Relaxed structures from a DFT study of an interstitial O2 molecule in amorphous In-Ga-Zn oxide (In:Ga:Zn = 2:1:2)

They can include metastable forms and reference structures, such as a clean host or a free molecule. Learned potentials proposed many of the starting structures, and made any amorphous part.

A periodic cell (Ga14In28O93Zn28, net moment 2 μB), relaxed in r2SCAN:
163
Lattice="12.7405 0 0 0 12.7405 0 0 0 12.7405" pbc="T T T"
O 6.01 7.239 0.11
Ga 3.297 1.395 0.308
Ga 8.117 11.672 0.269
O 2.237 12.588 0.374
O 1.341 9.614 0.571
O 12.628 3.636 0.743
In 1.695 4.785 0.682
O 11.91 11.98 0.679
In 11.062 5.366 0.768
O 3.124 3.16 1.008
Zn 4.282 7.729 0.968
O 0.393 6.458 1.072
O 9.747 7.181 1.056
Ga 8.374 2.533 1.153
O 7.879 0.511 1.268
O 10.175 1.887 1.307
In 7.734 6.454 1.323
In 4.888 4.287 1.417
O 3.477 5.976 1.389
O 9.412 10.874 1.363
O 9.029 4.406 1.636
In 5.901 0.624 1.904
O 6.517 2.727 1.865
In 0.195 10.657 2.013
O 7.595 8.512 2.099
In 10.191 0.014 2.212
O 3.829 0.975 2.239
In 9.644 8.949 2.21
O 6.381 5.416 2.485
O 11.782 8.895 2.5
O 4.477 8.591 2.685
In 12.571 3.347 2.817
O 11.415 5.171 2.843
O 1.719 4.363 2.915
Zn 12.705 7.011 2.904
O 5.391 11.564 2.962
Zn 3.385 11.995 3.007
O 0.925 1.613 3.178
In 6.24 9.469 3.334
O 1.9 10.773 3.304
In 2.818 2.469 3.354
Ga 6.687 3.834 3.446
Ga 9.797 4.175 3.388
O 11.621 11.707 3.377
In 3.046 5.902 3.459
Zn 2.852 9.067 3.52
O 4.547 3.713 3.58
O 1.749 7.504 3.697
O 8.322 3.024 3.811
O 9.009 0.07 3.973
Zn 12.67 0.34 4.109
O 11 2.791 4.067
O 9.587 9.163 4.348
Zn 11.546 9.152 4.533
O 9.444 5.526 4.702
Zn 9.027 11.047 4.652
O 12.188 7.201 4.803
O 7.065 10.652 4.902
O 3.452 12.393 4.95
O 6.077 1.399 5.04
O 6.567 7.981 5.039
O 0.782 3.91 5.247
In 5.503 12.105 5.231
In 8.205 1.432 5.268
O 6.529 4.333 5.259
O 3.793 6.014 5.32
O 1.142 5.057 5.444
O 2.875 2.441 5.595
Ga 10.979 6.103 5.579
Zn 1.133 7.93 5.64
In 1.944 11.098 5.585
In 4.873 3.002 5.722
O 2.925 9.216 5.66
O 0.153 9.805 5.731
In 5.768 6.211 5.91
In 8.522 7.991 5.857
O 0.393 12.629 5.878
Zn 11.111 2.875 5.963
Zn 8.359 4.526 6.023
O 9.954 11.291 6.389
O 9.21 2.816 6.53
Zn 6.127 9.324 6.525
O 11.43 4.727 6.674
O 10.309 7.442 6.673
In 1.663 1.29 6.886
Zn 2.905 5.372 6.918
O 7.714 6.182 6.948
O 5.228 10.9 6.943
O 7.549 0.092 7.052
In 11.885 11.115 7.094
O 12.481 2.368 7.24
O 4.71 4.5 7.277
Ga 3.288 8.465 7.298
O 1.964 7.18 7.367
O 5.031 7.677 7.364
O 7.917 9.392 7.387
Ga 8.454 11.215 7.42
O 2.203 11.871 7.606
Ga 12.684 4.248 7.955
O 6.896 2.767 8.075
O 4.668 0.712 8.225
O 1.756 4.541 8.188
Ga 6.47 0.958 8.329
Zn 8.845 2.882 8.457
In 11.162 7.701 8.494
O 12.02 9.508 8.51
In 4.031 11.381 8.515
Ga 5.708 4.031 8.727
Zn 8.277 6.106 8.806
O 12.098 12.289 8.764
O 3.374 9.409 8.857
O 1.712 1.459 8.993
O 12.302 6.053 8.967
Ga 5.303 7.253 9.143
In 11.722 1.496 9.181
O 8.716 11.139 9.219
Zn 1.251 12.271 9.276
O 9.651 1.391 9.36
O 9.122 4.49 9.527
O 6.346 5.67 9.456
In 1.64 6.238 9.538
O 9.333 7.597 9.524
Zn 8.121 9.268 9.538
O 12.249 3.502 9.62
Zn 3.582 1.453 9.678
O 3.744 6.685 9.938
O 6.268 8.563 9.948
O 4.879 3.027 9.987
O 6.942 0.516 10.095
Ga 8.755 12.731 10.128
Zn 0.031 9.778 10.204
Zn 11.359 5.029 10.426
O 1.258 8.067 10.648
Zn 3.196 8.491 10.564
O 3.952 11.812 10.584
Zn 1.108 2.805 10.652
O 1.082 11.235 10.868
Zn 3.606 4.005 11.173
O 1.833 4.785 11.241
O 12.437 1.437 11.27
Zn 5.613 12.405 11.308
O 2.792 2.095 11.357
Ga 8.791 4.241 11.351
Zn 6.242 5.894 11.464
Zn 6.042 2.551 11.6
O 8.364 9.312 11.645
O 11.422 6.536 11.693
In 9.686 7.733 11.661
O 11.382 9.275 11.66
O 9.364 12.24 11.765
O 10.508 4.006 11.915
O 8.186 5.91 11.902
In 6.299 9.136 11.993
O 7.889 2.825 12.062
O 5.278 4.381 12.143
In 2.737 10.81 12.149
O 4.064 9.134 12.196
Zn 0.482 12.707 12.198
Zn 10.714 10.935 12.29
In 0.203 8.027 12.487
O 5.15 1.101 12.605
Zn 11.359 2.341 12.576
O 6.424 11.152 12.582

A periodic cell (Ga14In28O93Zn28, net moment 2 μB), relaxed in HSE06:
163
Lattice="12.7405 0 0 0 12.7405 0 0 0 12.7405" pbc="T T T"
O 6.01 7.263 0.104
Ga 3.293 1.397 0.299
Ga 8.109 11.663 0.277
O 2.25 12.582 0.351
O 1.323 9.615 0.552
In 1.69 4.793 0.691
O 11.919 11.949 0.664
O 12.628 3.645 0.751
In 11.048 5.364 0.777
O 3.126 3.177 0.979
Zn 4.283 7.741 0.974
Ga 8.383 2.522 1.147
O 0.408 6.469 1.065
O 9.723 7.182 1.066
O 7.865 0.491 1.273
O 10.166 1.843 1.298
In 7.715 6.483 1.318
In 4.88 4.285 1.43
O 3.484 5.979 1.412
O 9.401 10.862 1.374
O 9.052 4.37 1.65
In 5.89 0.631 1.884
O 6.538 2.711 1.873
In 0.189 10.649 2.003
O 7.595 8.508 2.131
O 3.819 0.989 2.221
In 9.635 8.943 2.225
In 10.17 12.738 2.223
O 6.397 5.398 2.457
O 11.767 8.905 2.506
O 4.476 8.629 2.681
In 12.579 3.357 2.811
O 11.429 5.182 2.831
O 1.732 4.357 2.921
Zn 12.693 7.021 2.902
O 5.397 11.589 2.946
Zn 3.386 11.996 2.987
O 0.928 1.637 3.182
In 6.236 9.48 3.33
O 1.889 10.777 3.287
O 11.63 11.731 3.347
In 2.82 2.463 3.358
Ga 6.699 3.832 3.437
Ga 9.81 4.171 3.394
In 3.028 5.913 3.46
Zn 2.845 9.074 3.529
O 4.564 3.672 3.56
O 1.744 7.506 3.7
O 8.323 3.041 3.859
O 9.019 0.081 3.997
Zn 12.682 0.345 4.101
O 11.024 2.822 4.072
O 9.576 9.166 4.355
Zn 11.538 9.152 4.539
O 9.463 5.519 4.702
Zn 9.006 11.052 4.671
O 12.18 7.212 4.813
O 7.038 10.664 4.884
O 3.451 12.373 4.925
O 6.577 7.991 5.045
O 6.077 1.397 5.109
O 6.509 4.353 5.242
In 5.486 12.113 5.22
In 8.198 1.434 5.284
O 0.799 3.926 5.267
O 3.814 5.967 5.296
O 1.131 5.06 5.42
O 2.885 2.419 5.59
Ga 10.977 6.11 5.588
Zn 1.124 7.947 5.643
In 1.944 11.109 5.58
In 4.865 3.022 5.702
O 2.915 9.232 5.658
O 0.149 9.826 5.731
In 5.775 6.227 5.891
In 8.52 7.999 5.87
O 0.408 12.636 5.87
Zn 11.095 2.892 5.977
Zn 8.345 4.521 5.993
O 9.966 11.274 6.397
O 9.201 2.817 6.542
Zn 6.132 9.346 6.521
O 11.459 4.741 6.673
O 10.297 7.438 6.684
In 1.653 1.296 6.881
O 7.71 6.184 6.939
O 5.218 10.916 6.93
Zn 2.945 5.407 6.957
O 7.585 0.093 7.077
In 11.889 11.113 7.097
O 12.478 2.372 7.248
O 4.718 4.481 7.277
O 1.973 7.188 7.347
O 5.022 7.674 7.347
Ga 3.286 8.475 7.289
O 7.918 9.405 7.379
Ga 8.477 11.218 7.438
O 2.219 11.881 7.591
Ga 12.687 4.245 7.966
O 6.904 2.761 8.112
O 4.687 0.7 8.249
O 1.748 4.57 8.194
Ga 6.483 0.951 8.334
Zn 8.849 2.868 8.477
In 11.158 7.7 8.494
O 12.007 9.504 8.508
In 4.034 11.387 8.508
Ga 5.712 4.027 8.729
O 12.114 12.305 8.735
Zn 8.276 6.094 8.801
O 3.379 9.418 8.838
O 1.722 1.465 8.974
O 12.294 6.065 8.985
Ga 5.299 7.248 9.122
In 11.728 1.496 9.184
O 8.742 11.124 9.228
Zn 1.258 12.275 9.258
O 9.668 1.375 9.372
O 9.115 4.485 9.545
O 6.336 5.672 9.456
O 9.342 7.583 9.527
Zn 8.129 9.257 9.544
O 12.247 3.501 9.624
In 1.631 6.227 9.556
Zn 3.586 1.49 9.652
O 3.732 6.692 9.903
O 6.257 8.557 9.931
O 4.883 3.044 10
O 6.955 0.488 10.091
Ga 8.763 12.717 10.134
Zn 0.027 9.766 10.204
Zn 11.353 5.028 10.434
Zn 3.191 8.49 10.539
O 1.253 8.052 10.648
O 3.965 11.766 10.578
Zn 1.105 2.802 10.657
O 1.088 11.228 10.845
Zn 3.604 3.99 11.21
O 12.439 1.433 11.269
O 2.792 2.091 11.349
O 1.837 4.793 11.259
Zn 5.611 12.396 11.302
Ga 8.793 4.242 11.366
Zn 6.24 5.895 11.47
Zn 6.04 2.561 11.617
O 8.347 9.271 11.642
O 11.405 6.527 11.72
In 9.682 7.723 11.666
O 11.38 9.255 11.659
O 9.351 12.21 11.769
O 10.506 4.007 11.929
O 8.178 5.902 11.922
In 6.278 9.137 11.958
O 7.891 2.826 12.067
In 2.728 10.807 12.133
O 5.281 4.388 12.166
O 4.047 9.133 12.181
Zn 0.481 12.688 12.188
Zn 10.706 10.915 12.3
In 0.203 8.021 12.48
O 5.146 1.098 12.598
Zn 11.361 2.342 12.584
O 6.431 11.13 12.563

A periodic cell (Ga14In28O93Zn28, charge -1, net moment 1 μB), relaxed in r2SCAN:
163
Lattice="12.7405 0 0 0 12.7405 0 0 0 12.7405" pbc="T T T"
O 6.071 7.335 0.116
Ga 3.161 1.459 0.234
Ga 8.08 11.808 0.371
O 1.349 9.61 0.533
O 2.165 12.6 0.457
O 11.91 12.025 0.617
In 1.643 4.816 0.677
In 11.016 5.371 0.763
O 3.022 3.207 0.93
O 12.53 3.668 0.895
O 0.349 6.491 1.046
O 9.787 7.258 1.017
Zn 4.303 7.737 0.967
O 10.068 1.881 1.254
Ga 8.242 2.497 1.329
In 4.818 4.369 1.302
O 3.412 6.037 1.337
In 7.784 6.505 1.278
O 7.72 0.56 1.421
O 9.422 10.97 1.384
O 9.095 4.54 1.561
O 6.27 2.772 1.868
In 0.277 10.747 1.941
In 5.715 0.674 1.955
O 7.623 8.56 2.099
In 10.321 0.063 2.183
In 9.66 9.019 2.176
O 3.668 1.115 2.356
O 6.408 5.473 2.376
O 11.798 9.042 2.44
O 4.481 8.496 2.742
Zn 0.032 7.158 2.837
O 11.389 5.282 2.926
O 1.732 4.475 3.034
In 12.615 3.547 3.062
O 5.231 11.614 3.061
Zn 3.277 12.157 3.166
Ga 9.748 4.205 3.307
O 1.905 10.836 3.346
O 11.789 11.842 3.334
O 8.238 2.972 3.447
Ga 6.54 3.916 3.394
O 4.495 4.06 3.448
In 6.229 9.393 3.373
In 2.915 2.69 3.519
In 3.167 5.998 3.469
Zn 2.873 9.145 3.523
O 1.794 7.553 3.675
O 9.128 0.021 3.929
O 10.894 2.778 3.95
O 0.986 1.974 4.059
Zn 0.015 0.372 4.222
O 9.607 9.181 4.326
Zn 11.574 9.295 4.477
O 9.42 5.466 4.685
O 12.171 7.37 4.683
Zn 8.989 11.029 4.66
O 6.075 1.347 4.893
O 7.031 10.644 4.869
In 8.193 1.442 5.007
O 6.607 7.926 5.024
O 6.591 4.281 5.22
O 3.365 12.589 5.159
Ga 11.075 6.087 5.325
In 5.453 12.072 5.279
O 3.747 6.061 5.414
Zn 1.108 7.941 5.602
O 3.012 9.258 5.588
O 0.149 9.862 5.734
In 1.986 11.093 5.737
O 3.128 2.868 5.778
In 8.563 7.94 5.819
Zn 11.078 2.911 5.853
In 5.755 6.169 5.99
O 0.483 12.633 6.017
In 5.233 2.853 6.12
Zn 8.409 4.573 6.097
O 12 4.718 6.086
O 9.133 2.729 6.356
O 9.998 11.305 6.364
Zn 6.174 9.312 6.522
In 1.598 1.603 6.579
O 10.323 7.245 6.598
Zn 3.029 4.839 6.69
O 5.133 10.82 6.949
O 7.706 6.185 6.952
O 7.449 12.68 6.988
O 12.388 2.42 7.173
Ga 3.313 8.47 7.216
In 11.915 11.135 7.152
O 5.067 7.717 7.308
O 7.977 9.377 7.34
O 4.955 4.58 7.394
O 1.843 7.402 7.35
Ga 8.509 11.19 7.403
O 6.601 2.507 7.77
Ga 12.685 4.315 7.795
O 2.089 11.119 7.851
O 1.777 4.583 8.043
O 10.037 4.385 8.054
O 4.589 0.518 8.333
Ga 6.39 0.722 8.314
Zn 8.607 2.691 8.29
In 11.116 7.699 8.404
O 11.881 9.539 8.548
O 1.813 1.388 8.631
In 4.008 11.186 8.644
O 12.336 6.076 8.786
Zn 8.098 6.351 8.844
O 12.068 12.349 8.815
Ga 6.004 4.089 8.893
O 9.846 5.244 9.047
O 3.707 9.058 8.977
Zn 1.272 12.325 9.137
In 11.727 1.587 9.157
In 1.634 6.387 9.248
Ga 5.144 7.554 9.163
O 8.77 11.188 9.208
O 9.632 1.419 9.299
Zn 3.531 1.652 9.543
O 12.388 3.566 9.537
O 6.255 5.996 9.46
O 9.318 7.748 9.507
Zn 8.141 9.384 9.618
O 7.769 3.872 9.662
O 4.787 3.18 9.966
O 3.685 6.576 10.006
O 6.293 8.739 9.987
Ga 8.761 0.033 10.138
O 6.931 0.488 10.084
Zn 0.007 9.885 10.175
Zn 11.509 5.053 10.421
O 1.201 8.104 10.579
Zn 1.119 2.956 10.74
O 4.066 11.562 10.692
Zn 3.106 8.391 10.755
O 1.105 11.318 10.824
Zn 3.695 4.654 10.856
O 2.601 1.853 11.233
O 1.795 4.829 11.235
O 12.385 1.554 11.268
Ga 8.603 4.126 11.345
Zn 6.318 6.074 11.413
Zn 5.591 12.475 11.351
Zn 5.897 2.673 11.644
In 9.7 7.761 11.626
O 10.399 3.993 11.722
O 11.436 6.532 11.668
O 11.375 9.321 11.654
O 8.395 9.367 11.713
O 8.249 5.919 11.819
O 9.303 12.314 11.807
In 6.302 9.252 12.03
Zn 0.472 0.038 12.09
O 5.265 4.573 12.056
In 2.718 10.847 12.167
O 7.734 2.818 12.275
O 4.047 9.116 12.271
Zn 10.64 10.959 12.293
In 0.175 8.044 12.432
O 5.022 1.149 12.618
Zn 11.259 2.406 12.578
O 6.408 11.238 12.672

A periodic cell (Ga14In28O93Zn28, charge -1, net moment 1 μB), relaxed in HSE06:
163
Lattice="12.7405 0 0 0 12.7405 0 0 0 12.7405" pbc="T T T"
O 6.088 7.355 0.123
Ga 3.142 1.46 0.226
Ga 8.068 11.783 0.377
O 2.165 12.589 0.441
O 1.327 9.616 0.507
O 11.908 12.002 0.605
In 1.641 4.823 0.685
In 11.04 5.414 0.78
O 3.018 3.22 0.893
O 12.512 3.699 0.926
O 0.362 6.509 1.037
O 9.807 7.303 0.999
Zn 4.32 7.74 0.981
O 10.039 1.849 1.25
Ga 8.209 2.416 1.341
In 4.8 4.367 1.298
In 7.814 6.505 1.273
O 7.673 0.53 1.416
O 3.416 6.04 1.357
O 9.413 10.958 1.393
O 9.16 4.641 1.568
In 5.668 0.673 1.939
O 6.234 2.744 1.879
In 0.285 10.746 1.933
In 10.34 0.04 2.163
O 7.66 8.51 2.154
In 9.674 9.018 2.195
O 6.419 5.449 2.325
O 3.622 1.133 2.352
O 11.803 9.062 2.461
O 4.5 8.543 2.738
Zn 0.04 7.172 2.846
O 1.745 4.464 3.027
O 11.437 5.336 2.969
In 12.62 3.579 3.082
O 5.233 11.663 3.06
Zn 3.28 12.158 3.171
Ga 9.762 4.244 3.29
O 1.906 10.832 3.325
O 11.827 11.888 3.299
O 8.241 2.992 3.376
Ga 6.526 3.921 3.368
O 4.486 4.061 3.432
In 6.26 9.338 3.394
In 2.915 2.692 3.538
In 3.159 5.98 3.476
Zn 2.877 9.145 3.526
O 1.812 7.541 3.669
O 9.149 0.03 3.915
O 10.89 2.829 3.944
O 0.982 2.014 4.083
Zn 0.046 0.384 4.233
O 9.607 9.195 4.338
Zn 11.577 9.306 4.49
O 9.429 5.474 4.681
O 12.189 7.399 4.71
Zn 8.976 11.045 4.674
O 7.018 10.631 4.848
O 6.112 1.336 4.929
In 8.214 1.482 4.931
O 6.622 7.908 5.044
O 6.588 4.272 5.194
O 3.385 12.562 5.153
Ga 11.092 6.096 5.303
In 5.462 12.062 5.268
O 3.771 6.032 5.404
Zn 1.123 7.978 5.604
O 2.974 9.253 5.593
O 0.147 9.911 5.738
O 3.155 2.843 5.789
In 8.571 7.942 5.824
In 1.998 11.107 5.756
Zn 11.061 2.944 5.856
In 5.762 6.159 5.999
O 0.513 12.652 6.023
In 5.263 2.844 6.125
Zn 8.404 4.578 6.074
O 11.996 4.734 6.095
O 9.108 2.725 6.334
O 9.995 11.315 6.376
Zn 6.182 9.311 6.537
In 1.576 1.637 6.588
O 10.32 7.24 6.59
Zn 3.058 4.812 6.697
O 5.094 10.795 6.919
O 7.704 6.176 6.952
O 7.421 12.628 7.03
O 12.377 2.436 7.175
Ga 3.322 8.48 7.215
In 11.908 11.151 7.152
O 1.852 7.42 7.35
O 5.063 7.706 7.303
O 7.985 9.373 7.332
O 4.984 4.562 7.391
Ga 8.518 11.182 7.425
O 6.587 2.483 7.792
Ga 12.683 4.327 7.798
O 2.103 11.117 7.857
O 1.769 4.613 8.029
O 10.033 4.375 8.067
Ga 6.383 0.695 8.333
Zn 8.583 2.652 8.293
O 4.591 0.487 8.373
In 11.11 7.708 8.386
O 11.874 9.542 8.531
O 1.823 1.401 8.613
In 4.013 11.173 8.642
O 12.328 6.093 8.789
Zn 8.09 6.339 8.848
O 12.074 12.38 8.787
Ga 6.007 4.073 8.912
O 9.846 5.218 9.036
O 3.718 9.051 8.97
Zn 1.273 12.336 9.117
In 11.716 1.6 9.168
In 1.625 6.413 9.215
Ga 5.139 7.534 9.154
O 8.791 11.168 9.223
O 9.63 1.396 9.297
Zn 3.526 1.659 9.542
O 12.386 3.569 9.531
O 6.247 5.984 9.47
O 9.33 7.728 9.504
Zn 8.149 9.366 9.629
O 7.761 3.854 9.686
O 4.777 3.184 9.976
O 3.668 6.57 9.985
O 6.288 8.718 9.974
Ga 8.759 0.014 10.144
O 6.935 0.463 10.096
Zn 0.01 9.876 10.161
Zn 11.509 5.057 10.426
O 1.201 8.1 10.57
Zn 3.108 8.381 10.745
O 4.071 11.519 10.691
Zn 1.108 2.96 10.761
O 1.101 11.322 10.806
Zn 3.683 4.665 10.86
O 2.575 1.825 11.228
O 12.367 1.565 11.278
O 1.787 4.819 11.263
Ga 8.599 4.127 11.369
Zn 6.322 6.072 11.431
Zn 5.58 12.454 11.357
In 9.707 7.762 11.622
O 11.377 9.312 11.639
Zn 5.884 2.683 11.665
O 10.393 4 11.719
O 11.436 6.534 11.677
O 8.38 9.338 11.705
O 8.25 5.922 11.827
O 9.285 12.291 11.814
In 6.284 9.242 11.999
Zn 0.466 0.035 12.078
O 5.252 4.582 12.063
In 2.703 10.844 12.151
O 7.72 2.844 12.318
O 4.029 9.108 12.268
Zn 10.634 10.944 12.29
In 0.176 8.044 12.413
O 5.002 1.14 12.613
Zn 11.243 2.436 12.596
O 6.41 11.205 12.659

A periodic cell (Ga14In28O91Zn28), relaxed in r2SCAN:
161
Lattice="12.7405 0 0 0 12.7405 0 0 0 12.7405" pbc="T T T"
O 6.038 7.244 0.127
Ga 3.23 1.393 0.272
Ga 8.111 11.683 0.297
O 2.221 12.539 0.446
O 1.339 9.568 0.576
In 1.659 4.779 0.676
O 11.935 12.015 0.674
O 12.61 3.616 0.836
In 11.036 5.352 0.777
O 3.052 3.158 1.035
Zn 4.307 7.699 0.988
Ga 8.303 2.5 1.097
O 0.36 6.456 1.068
O 9.746 7.185 1.059
O 7.804 0.516 1.277
O 10.098 1.855 1.26
In 7.735 6.452 1.315
In 4.855 4.298 1.371
O 3.433 5.97 1.375
O 9.42 10.911 1.395
O 8.999 4.393 1.598
O 6.463 2.741 1.79
In 5.834 0.618 1.9
In 0.233 10.697 1.986
O 7.579 8.525 2.099
In 9.623 8.965 2.202
In 10.211 0.04 2.253
O 3.79 1.015 2.268
O 6.354 5.42 2.447
O 11.764 8.971 2.454
O 4.453 8.493 2.746
In 12.583 3.431 2.95
O 11.359 5.178 2.87
Zn 12.695 7.125 2.852
O 5.304 11.569 3.045
O 1.697 4.446 3.053
Zn 3.328 12.102 3.12
In 2.82 2.588 3.328
Ga 9.741 4.118 3.342
Ga 6.668 3.833 3.388
In 3.01 6.047 3.436
In 6.211 9.428 3.363
O 1.892 10.844 3.36
O 11.662 11.728 3.389
O 0.942 1.723 3.463
Zn 2.859 9.153 3.533
O 4.614 3.668 3.559
O 8.271 2.954 3.742
O 1.707 7.615 3.684
O 9.011 0.04 3.993
O 10.929 2.718 3.991
Zn 12.738 0.28 4.173
O 9.574 9.155 4.35
Zn 11.541 9.265 4.485
O 9.418 5.465 4.667
O 12.134 7.305 4.719
Zn 8.987 11.02 4.674
O 7.031 10.625 4.917
O 6.562 7.936 5.026
O 6.087 1.341 5.056
O 3.405 12.541 5.113
O 6.555 4.335 5.209
In 8.215 1.425 5.266
O 3.707 5.957 5.311
In 5.472 12.068 5.29
Ga 11.016 6.071 5.406
Zn 1.062 7.945 5.636
O 3.005 9.222 5.63
O 2.825 2.831 5.656
In 4.95 2.955 5.669
O 0.143 9.84 5.726
In 1.999 11.08 5.715
In 8.52 7.93 5.847
Zn 11.099 2.876 5.875
In 5.716 6.164 5.899
Zn 8.343 4.545 6.031
O 0.495 12.628 5.975
O 11.852 4.698 6.248
O 9.967 11.275 6.394
O 9.213 2.844 6.523
Zn 6.127 9.275 6.524
Zn 2.849 4.867 6.621
O 10.273 7.244 6.649
In 1.598 1.514 6.724
O 7.675 6.16 6.944
O 5.207 10.84 6.985
O 7.537 0.054 7.062
In 11.895 11.091 7.137
O 12.402 2.363 7.205
O 4.75 4.421 7.208
O 5.015 7.603 7.303
Ga 3.276 8.437 7.268
O 1.823 7.327 7.372
O 7.929 9.357 7.377
Ga 8.466 11.183 7.428
O 2.147 11.171 7.824
Ga 12.665 4.242 7.854
O 6.86 2.697 8.125
O 1.735 4.551 8.079
O 4.644 0.581 8.351
Ga 6.443 0.878 8.363
In 11.1 7.676 8.439
Zn 8.816 2.836 8.463
O 11.924 9.487 8.537
In 4.058 11.207 8.638
Ga 5.707 4.03 8.706
O 1.77 1.332 8.768
Zn 8.203 6.11 8.814
O 12.087 12.262 8.81
O 12.22 5.991 8.856
O 3.751 9.054 8.971
Ga 5.169 7.358 9.132
In 11.751 1.487 9.194
O 8.724 11.108 9.227
Zn 1.279 12.221 9.195
In 1.571 6.322 9.306
O 9.667 1.365 9.353
O 6.279 5.691 9.417
O 9.084 4.473 9.496
O 9.311 7.579 9.519
Zn 3.525 1.556 9.634
O 12.298 3.499 9.564
Zn 8.121 9.249 9.558
O 4.725 3.154 9.973
O 3.694 6.495 9.981
O 6.344 8.421 10.031
O 6.952 0.46 10.115
Ga 8.769 12.707 10.134
Zn 12.717 9.841 10.196
Zn 11.391 5.002 10.414
O 1.218 8.046 10.592
Zn 3.137 8.349 10.701
O 4.048 11.564 10.685
Zn 1.092 2.909 10.775
Zn 3.667 4.588 10.908
O 1.097 11.241 10.867
O 1.77 4.804 11.234
O 12.43 1.476 11.281
O 2.637 1.904 11.318
Ga 8.789 4.225 11.325
Zn 5.615 12.418 11.341
Zn 6.31 5.981 11.403
Zn 5.904 2.653 11.607
O 11.415 6.519 11.672
In 9.679 7.729 11.653
O 8.37 9.325 11.679
O 11.372 9.286 11.67
O 9.356 12.236 11.785
O 10.513 3.991 11.896
O 8.223 5.913 11.886
O 7.806 2.85 12.014
In 6.298 9.152 12.024
O 5.239 4.506 12.103
In 2.729 10.772 12.183
Zn 0.518 12.728 12.155
O 4.049 9.054 12.252
Zn 10.718 10.949 12.327
In 0.178 8.009 12.447
O 5.088 1.133 12.585
Zn 11.346 2.33 12.614
O 6.409 11.154 12.65

A periodic cell (Ga14In28O93Zn28, charge -2), relaxed in r2SCAN:
163
Lattice="12.7405 0 0 0 12.7405 0 0 0 12.7405" pbc="T T T"
O 6.016 7.31 0.106
Ga 3.2 1.484 0.253
O 2.156 12.671 0.336
Ga 8.075 11.798 0.367
O 1.335 9.635 0.552
O 11.893 12.011 0.65
In 1.655 4.841 0.674
In 11.009 5.374 0.712
O 12.55 3.68 0.799
O 3.034 3.225 0.96
O 0.358 6.499 1.017
O 9.766 7.259 1.014
Zn 4.273 7.755 0.974
O 10.116 1.891 1.273
In 4.852 4.351 1.318
O 3.437 6.026 1.339
In 7.76 6.5 1.263
O 7.757 0.561 1.421
Ga 8.286 2.522 1.361
O 9.413 10.97 1.394
O 9.096 4.549 1.573
In 5.751 0.68 1.948
O 6.295 2.773 1.888
In 0.239 10.715 1.982
O 7.599 8.574 2.068
In 10.309 0.066 2.207
In 9.645 9.014 2.18
O 3.688 1.079 2.301
O 6.406 5.472 2.399
O 11.785 8.993 2.447
O 4.482 8.565 2.718
O 11.415 5.287 2.844
Zn 0.017 7.07 2.847
In 12.601 3.498 2.948
O 1.712 4.467 3.017
O 5.281 11.614 3.04
Zn 3.32 12.124 3.152
Ga 9.777 4.243 3.324
O 1.908 10.828 3.335
O 8.269 2.987 3.442
Ga 6.566 3.913 3.423
In 6.236 9.443 3.36
O 11.752 11.802 3.369
In 2.897 2.647 3.492
O 4.499 4.015 3.473
In 3.163 5.942 3.466
Zn 2.851 9.119 3.51
O 1.804 7.512 3.635
O 0.965 1.864 3.692
O 9.118 0.047 3.945
O 10.919 2.825 3.959
Zn 0.03 0.34 4.229
O 9.609 9.189 4.325
Zn 11.576 9.239 4.492
O 9.486 5.473 4.728
O 12.22 7.34 4.708
Zn 9.019 11.049 4.665
O 6.066 1.39 4.879
O 7.059 10.669 4.869
In 8.183 1.478 5.025
O 6.619 7.955 5.005
O 3.408 12.52 5.116
O 6.637 4.3 5.242
In 5.497 12.105 5.29
O 3.81 6.08 5.375
Ga 11.114 6.096 5.425
Zn 1.161 7.898 5.61
O 2.903 9.186 5.611
O 3.087 2.747 5.716
O 0.143 9.867 5.733
In 1.986 11.092 5.723
In 8.572 7.97 5.84
Zn 11.103 2.955 5.864
In 5.805 6.184 5.979
O 0.53 12.67 6.015
In 5.174 2.927 6.087
O 12.116 4.733 6.08
Zn 8.517 4.605 6.214
O 9.182 2.697 6.341
O 9.983 11.32 6.39
Zn 6.173 9.313 6.505
O 10.371 7.345 6.589
In 1.632 1.601 6.704
Zn 2.99 5.173 6.826
O 5.065 10.778 6.877
O 7.72 6.25 6.958
O 7.388 12.684 6.976
O 12.419 2.413 7.174
Ga 3.328 8.445 7.236
In 11.89 11.049 7.173
O 1.994 7.186 7.338
O 5.088 7.726 7.318
O 7.954 9.408 7.343
O 4.919 4.632 7.395
Ga 8.474 11.217 7.403
O 6.616 2.581 7.705
Ga 12.708 4.329 7.815
O 2.083 11.155 7.833
O 9.96 4.416 7.947
O 1.822 4.473 8.102
O 4.604 0.525 8.27
Ga 6.403 0.831 8.303
Zn 8.733 2.845 8.341
In 11.04 7.551 8.495
O 11.86 9.419 8.541
In 4.016 11.204 8.602
O 1.777 1.348 8.76
O 12.444 6.06 8.803
O 12.034 12.31 8.793
Ga 6.001 4.105 8.871
Zn 8.116 6.338 8.884
O 9.863 5.431 9.004
O 3.678 9.113 8.955
In 11.706 1.562 9.112
Ga 5.16 7.56 9.177
O 8.707 11.232 9.214
Zn 1.226 12.257 9.162
O 9.626 1.424 9.304
In 1.706 6.27 9.406
O 12.328 3.545 9.53
O 6.267 6.005 9.458
Zn 3.556 1.565 9.555
O 9.246 7.839 9.559
Zn 8.094 9.436 9.64
O 7.714 3.846 9.73
O 4.88 3.064 9.918
O 3.731 6.657 10.049
O 6.25 8.801 10.004
Ga 8.732 0.072 10.148
O 6.903 0.555 10.092
Zn 12.722 9.808 10.154
Zn 11.372 5.054 10.334
O 1.21 8.1 10.612
O 3.98 11.683 10.645
Zn 1.049 2.931 10.705
Zn 3.119 8.421 10.743
O 1.039 11.267 10.836
Zn 3.604 4.125 11.034
O 12.384 1.524 11.243
O 1.801 4.833 11.223
O 2.735 2.14 11.251
Zn 5.569 12.461 11.338
Ga 8.585 4.162 11.355
Zn 6.204 6.019 11.411
Zn 6.027 2.594 11.573
O 11.4 6.549 11.628
In 9.666 7.79 11.643
O 10.382 4.003 11.725
O 11.352 9.328 11.675
O 8.179 5.933 11.847
O 8.371 9.412 11.767
O 9.294 12.324 11.805
Zn 0.411 0.001 12.099
O 5.258 4.457 12.056
In 6.292 9.24 12.066
In 2.689 10.86 12.15
O 7.802 2.806 12.303
O 4.036 9.172 12.277
Zn 10.622 10.965 12.304
In 0.158 8.063 12.442
Zn 11.251 2.408 12.545
O 5.047 1.153 12.608
O 6.391 11.252 12.661
